Relaxed surfaces of TaNbMo2B4 (Pm)

Miller indices refer to the conventional cell with roughly a = 6.4 Å, b = 3.1 Å, c = 4.6 Å, beta = 110.3°. A slab's termination, or an adsorbate's site, needn't be the most stable one. Unless it was free, the lattice is the bulk crystal's, which may come from another functional.

A (210) slab (16 B, 8 Mo, 4 Nb and 4 Ta atoms), relaxed in RPBE with the first 16 atoms held:
32
Lattice="4.611 0 0 -2.2595 8.7531 0 0 0 22.3163" pbc="T T F"
B 1.771 1.136 6.243
B 0.594 5.568 6.279
Ta 1.771 3.483 6.444
Mo 0.625 7.909 6.585
B -1.605 8.549 6.68
B -0.448 4.156 6.779
Mo 4.063 1.775 6.923
Nb 2.906 6.182 6.856
B 0.515 3.249 8.397
B -0.579 7.616 8.387
Ta 1.808 1.236 8.578
Mo 0.622 5.617 8.582
Nb 2.897 3.882 9.049
Mo 1.815 8.252 9.043
B -0.426 1.864 9.224
B -1.582 6.257 9.242
B 0.529 0.992 10.615
B -0.576 5.359 10.601
Mo 0.63 3.359 10.788
Ta -0.451 7.728 10.809
Nb 2.9 1.625 11.219
Mo 1.794 6.001 11.176
B 3.006 4.004 11.379
B 1.901 8.338 11.43
Mo 0.634 1.084 12.894
Ta -0.473 5.42 12.939
B -1.75 7.435 12.986
B -0.548 3.067 13.18
Mo 1.82 3.706 13.214
Nb 0.663 8.121 13.408
B 1.837 6.012 13.505
B 2.936 1.737 13.557

A (210) slab (16 B, 8 Mo, 4 Nb and 4 Ta atoms), relaxed in RPBE with the first 16 atoms held:
32
Lattice="4.611 0 0 -2.2595 8.7531 0 0 0 22.3163" pbc="T T F"
B 2.944 1.747 6.252
B 1.853 6.031 6.291
Nb 0.675 8.132 6.417
Mo 1.822 3.712 6.585
B -0.548 3.083 6.66
B -1.731 7.453 6.834
Mo 0.646 1.096 6.934
Ta -0.455 5.439 6.874
B 3.029 4.005 8.387
B 1.925 8.364 8.404
Nb 2.897 1.629 8.58
Mo 1.815 6 8.586
Mo 0.622 3.364 9.047
Ta -0.452 7.736 9.051
B 0.515 0.996 9.232
B -0.579 5.363 9.242
B -0.439 1.87 10.621
B -1.587 6.261 10.608
Nb 2.896 3.892 10.808
Mo 1.813 8.254 10.798
Ta 1.807 1.234 11.216
Mo 0.642 5.618 11.182
B 0.543 3.271 11.42
B -0.564 7.615 11.392
Mo 4.075 1.785 12.9
B -0.434 4.169 13.046
Nb 2.921 6.196 12.962
Mo 0.629 7.912 13.217
B -1.604 8.562 13.15
Ta 1.78 3.49 13.376
B 0.606 5.582 13.519
B 1.78 1.144 13.563

A (210) slab with N added as an adsorbate (32 B, 16 Mo, 1 N, 8 Nb and 8 Ta atoms), relaxed in RPBE with the first 32 atoms held:
65
Lattice="2.3514 8.7531 0 -9.222 0 0 0 0 22.3163" pbc="T T F"
B -7.451 1.136 6.243
B -2.84 1.136 6.243
B -4.017 5.568 6.279
B 0.594 5.568 6.279
Ta -7.451 3.483 6.444
Ta -2.84 3.483 6.444
Mo -3.986 7.909 6.585
Mo 0.625 7.909 6.585
B -6.216 8.549 6.68
B -1.605 8.549 6.68
B -5.059 4.156 6.779
B -0.448 4.156 6.779
Mo -5.159 1.775 6.923
Mo -0.548 1.775 6.923
Nb -6.316 6.182 6.856
Nb -1.705 6.182 6.856
B -4.096 3.249 8.397
B 0.515 3.249 8.397
B -5.19 7.616 8.387
B -0.579 7.616 8.387
Ta -7.414 1.236 8.578
Ta -2.803 1.236 8.578
Mo -3.989 5.617 8.582
Mo 0.622 5.617 8.582
Nb -6.325 3.882 9.049
Nb -1.714 3.882 9.049
Mo -2.796 8.252 9.043
Mo 1.815 8.252 9.043
B -5.037 1.864 9.224
B -0.426 1.864 9.224
B -6.193 6.257 9.242
B -1.582 6.257 9.242
B -8.695 1 10.611
B -4.081 0.99 10.608
B -5.185 5.359 10.586
B -0.578 5.358 10.607
Mo -3.988 3.355 10.786
Mo 0.622 3.373 10.801
Ta -5.059 7.736 10.805
Ta -0.445 7.721 10.818
Nb -6.331 1.636 11.22
Nb -1.717 1.616 11.222
Mo -7.414 6.001 11.163
Mo -2.821 5.996 11.156
B -6.22 4.004 11.41
B -1.622 3.99 11.369
B -2.711 8.341 11.428
B 1.908 8.34 11.427
Mo -8.59 1.109 12.887
Mo -3.979 1.091 12.878
Ta -5.035 5.449 12.908
B -6.303 7.514 12.932
B -1.785 7.45 12.91
B -5.2 3.097 13.047
Ta -0.527 5.43 12.99
B -0.592 3.059 13.093
Mo -2.803 3.713 13.202
Mo -7.41 3.778 13.288
Nb 0.694 8.088 13.438
Nb -3.94 8.153 13.416
B -6.343 1.793 13.544
B -2.796 6.029 13.481
B -1.692 1.709 13.553
B -7.105 6.121 13.689
N 0.865 5.965 14.366

A (210) slab with N added as an adsorbate (32 B, 16 Mo, 1 N, 8 Nb and 8 Ta atoms), relaxed in RPBE with the first 32 atoms held:
65
Lattice="2.3514 8.7531 0 -9.222 0 0 0 0 22.3163" pbc="T T F"
B -6.278 1.747 6.252
B -1.667 1.747 6.252
B -7.369 6.031 6.291
B -2.758 6.031 6.291
Nb -3.936 8.132 6.417
Nb 0.675 8.132 6.417
Mo -7.4 3.712 6.585
Mo -2.789 3.712 6.585
B -5.159 3.083 6.66
B -0.548 3.083 6.66
B -6.342 7.453 6.834
B -1.731 7.453 6.834
Mo -8.576 1.096 6.934
Mo -3.965 1.096 6.934
Ta -5.066 5.439 6.874
Ta -0.455 5.439 6.874
B -6.193 4.005 8.387
B -1.582 4.005 8.387
B -2.686 8.364 8.404
B 1.925 8.364 8.404
Nb -6.325 1.629 8.58
Nb -1.714 1.629 8.58
Mo -7.407 6 8.586
Mo -2.796 6 8.586
Mo -3.989 3.364 9.047
Mo 0.622 3.364 9.047
Ta -5.063 7.736 9.051
Ta -0.452 7.736 9.051
B -8.707 0.996 9.232
B -4.096 0.996 9.232
B -5.19 5.363 9.242
B -0.579 5.363 9.242
B -5.052 1.868 10.617
B -0.438 1.861 10.612
B -6.199 6.26 10.621
B -1.587 6.264 10.602
Nb -6.33 3.897 10.819
Nb -1.71 3.889 10.806
Mo 1.82 8.24 10.802
Mo -2.796 8.253 10.797
Ta -7.412 1.241 11.222
Ta -2.805 1.226 11.218
Mo -3.967 5.626 11.172
Mo 0.646 5.614 11.188
B -4.074 3.27 11.428
B 0.528 3.263 11.425
B -5.169 7.624 11.39
B -0.558 7.616 11.401
Mo -5.149 1.764 12.891
Mo -0.544 1.758 12.885
B -0.455 4.111 12.932
B -4.976 4.152 12.907
Nb -6.282 6.163 13.028
Nb -1.686 6.186 12.954
B -6.181 8.531 13.066
B -1.603 8.55 13.125
Mo -3.967 7.885 13.209
Mo 0.621 7.938 13.233
Ta -7.463 3.477 13.433
Ta -2.812 3.477 13.379
B -3.965 5.567 13.493
B -7.425 1.111 13.561
B -2.833 1.13 13.573
B 0.486 5.53 13.664
N -7.512 5.292 14.44

A (210) slab (32 B, 16 Mo, 8 Nb and 8 Ta atoms), relaxed in RPBE with the first 32 atoms held:
64
Lattice="2.3514 8.7531 0 -9.222 0 0 0 0 22.3163" pbc="T T F"
B -7.451 1.136 6.243
B -2.84 1.136 6.243
B -4.017 5.568 6.279
B 0.594 5.568 6.279
Ta -7.451 3.483 6.444
Ta -2.84 3.483 6.444
Mo -3.986 7.909 6.585
Mo 0.625 7.909 6.585
B -6.216 8.549 6.68
B -1.605 8.549 6.68
B -5.059 4.156 6.779
B -0.448 4.156 6.779
Mo -5.159 1.775 6.923
Mo -0.548 1.775 6.923
Nb -6.316 6.182 6.856
Nb -1.705 6.182 6.856
B -4.096 3.249 8.397
B 0.515 3.249 8.397
B -5.19 7.616 8.387
B -0.579 7.616 8.387
Ta -7.414 1.236 8.578
Ta -2.803 1.236 8.578
Mo -3.989 5.617 8.582
Mo 0.622 5.617 8.582
Nb -6.325 3.882 9.049
Nb -1.714 3.882 9.049
Mo -2.796 8.252 9.043
Mo 1.815 8.252 9.043
B -5.037 1.864 9.224
B -0.426 1.864 9.224
B -6.193 6.257 9.242
B -1.582 6.257 9.242
B -8.693 0.993 10.615
B -4.082 0.993 10.614
B -5.189 5.359 10.601
B -0.578 5.359 10.602
Mo -3.983 3.361 10.788
Mo 0.628 3.362 10.789
Ta -5.063 7.727 10.81
Ta -0.452 7.728 10.809
Nb -6.323 1.624 11.22
Nb -1.713 1.625 11.22
Mo -7.43 5.999 11.175
Mo -2.82 6 11.175
B -6.216 4.002 11.382
B -1.609 4.004 11.379
B -2.712 8.338 11.43
B 1.899 8.337 11.432
Mo -8.587 1.087 12.894
Mo -3.975 1.086 12.889
Ta -5.087 5.425 12.937
Ta -0.478 5.42 12.94
B -6.366 7.436 12.98
B -1.753 7.435 12.983
B -5.165 3.073 13.167
B -0.548 3.068 13.185
Mo -7.407 3.705 13.215
Mo -2.793 3.704 13.216
Nb -3.948 8.123 13.41
Nb 0.659 8.12 13.411
B -7.387 6.011 13.505
B -2.775 6.011 13.504
B -6.284 1.738 13.556
B -1.67 1.736 13.56

A (21-1) slab (16 B, 8 Mo, 4 Nb and 4 Ta atoms), relaxed in RPBE with the first 16 atoms held:
32
Lattice="5.5785 0 0 0.1763 7.2484 0 0 0 22.2965" pbc="T T F"
B 5.546 5.978 6.242
B 2.606 2.375 6.307
Nb 3.503 0.191 6.44
Mo 0.819 3.798 6.546
B 1.669 5.953 6.725
B 4.413 2.328 6.777
Mo 0.714 0.918 6.935
Ta 3.609 4.559 6.857
B 4.472 0.997 8.408
B 1.792 4.609 8.383
Mo 2.585 2.378 8.566
Nb 5.423 5.995 8.593
Ta 5.406 3.127 9.021
Mo 2.659 6.74 9.051
B 0.606 0.881 9.206
B 3.454 4.506 9.23
B 3.565 3.196 10.609
B 0.835 6.832 10.617
Mo 4.353 0.975 10.788
Nb 1.63 4.584 10.813
Ta 1.602 1.732 11.187
Mo 4.445 5.35 11.174
B 5.246 3.126 11.389
B 2.581 6.744 11.365
Mo 0.751 6.809 12.877
Nb 3.451 3.17 12.968
B 2.64 5.408 13.028
B 5.373 1.746 13.139
Mo 0.637 3.915 13.237
Ta 3.366 0.298 13.315
B 4.451 5.376 13.47
B 1.501 1.727 13.56

A (21-1) slab with N added as an adsorbate (16 B, 8 Mo, 1 N, 4 Nb and 4 Ta atoms), relaxed in RPBE with the first 16 atoms held:
33
Lattice="5.5785 0 0 0.1763 7.2484 0 0 0 22.2965" pbc="T T F"
B 1.475 1.722 6.232
B 4.426 5.371 6.3
Ta 3.346 0.294 6.474
Mo 0.622 3.911 6.553
B 5.35 1.751 6.696
Nb 3.419 3.165 6.84
B 2.611 5.405 6.763
Mo 0.727 6.803 6.926
B 5.221 3.103 8.383
B 2.549 6.727 8.407
Ta 1.594 1.724 8.592
Mo 4.426 5.337 8.562
Mo 4.352 0.975 9.048
Nb 1.611 4.592 9.02
B 3.559 3.206 9.23
B 0.837 6.842 9.205
B 0.609 0.899 10.606
B 3.441 4.506 10.599
Ta 5.379 3.145 10.814
Mo 2.669 6.734 10.788
Mo 2.564 2.362 11.162
Nb 5.418 6.003 11.165
B 4.442 0.99 11.398
B 1.754 4.603 11.392
Mo 0.728 0.935 12.846
B 4.354 2.232 12.9
B 1.75 5.952 12.887
Ta 3.565 4.471 12.99
Mo 0.783 3.845 13.277
Nb 3.555 0.123 13.403
B 2.553 2.31 13.451
B 0.252 6.19 13.731
N 4.87 5.312 14.319

A (21-1) slab with N added as an adsorbate (16 B, 8 Mo, 1 N, 4 Nb and 4 Ta atoms), relaxed in RPBE with the first 16 atoms held:
33
Lattice="5.5785 0 0 0.1763 7.2484 0 0 0 22.2965" pbc="T T F"
B 1.475 1.722 6.232
B 4.426 5.371 6.3
Ta 3.346 0.294 6.474
Mo 0.622 3.911 6.553
B 5.35 1.751 6.696
Nb 3.419 3.165 6.84
B 2.611 5.405 6.763
Mo 0.727 6.803 6.926
B 5.221 3.103 8.383
B 2.549 6.727 8.407
Ta 1.594 1.724 8.592
Mo 4.426 5.337 8.562
Mo 4.352 0.975 9.048
Nb 1.611 4.592 9.02
B 3.559 3.206 9.23
B 0.837 6.842 9.205
B 0.593 0.888 10.612
B 3.451 4.521 10.588
Ta 5.406 3.131 10.811
Mo 2.647 6.75 10.792
Mo 2.595 2.385 11.162
Nb 5.403 5.989 11.164
B 4.416 0.978 11.365
B 1.775 4.602 11.415
Mo 0.638 0.849 12.888
B 4.446 2.339 12.936
Ta 3.637 4.596 12.92
B 1.638 5.887 12.956
Mo 0.88 3.737 13.305
Nb 3.452 0.241 13.363
B 5.515 5.942 13.511
B 2.891 2.586 13.706
N 1.899 1.705 14.233

A (21-1) slab with N added as an adsorbate (16 B, 8 Mo, 1 N, 4 Nb and 4 Ta atoms), relaxed in RPBE with the first 16 atoms held:
33
Lattice="5.5785 0 0 0.1763 7.2484 0 0 0 22.2965" pbc="T T F"
B 5.546 5.978 6.242
B 2.606 2.375 6.307
Nb 3.503 0.191 6.44
Mo 0.819 3.798 6.546
B 1.669 5.953 6.725
B 4.413 2.328 6.777
Mo 0.714 0.918 6.935
Ta 3.609 4.559 6.857
B 4.472 0.997 8.408
B 1.792 4.609 8.383
Mo 2.585 2.378 8.566
Nb 5.423 5.995 8.593
Ta 5.406 3.127 9.021
Mo 2.659 6.74 9.051
B 0.606 0.881 9.206
B 3.454 4.506 9.23
B 3.573 3.207 10.605
B 0.835 6.824 10.605
Mo 4.343 0.985 10.794
Nb 1.64 4.574 10.818
Ta 1.596 1.72 11.162
Mo 4.45 5.354 11.161
B 5.259 3.11 11.4
B 2.58 6.731 11.387
Mo 0.719 6.788 12.846
B 5.273 1.757 12.895
B 2.67 5.494 12.912
Nb 3.46 3.249 13.005
Mo 0.667 3.866 13.277
Ta 3.289 0.361 13.374
B 4.476 5.429 13.45
B 1.192 1.509 13.74
N 2.175 2.351 14.336
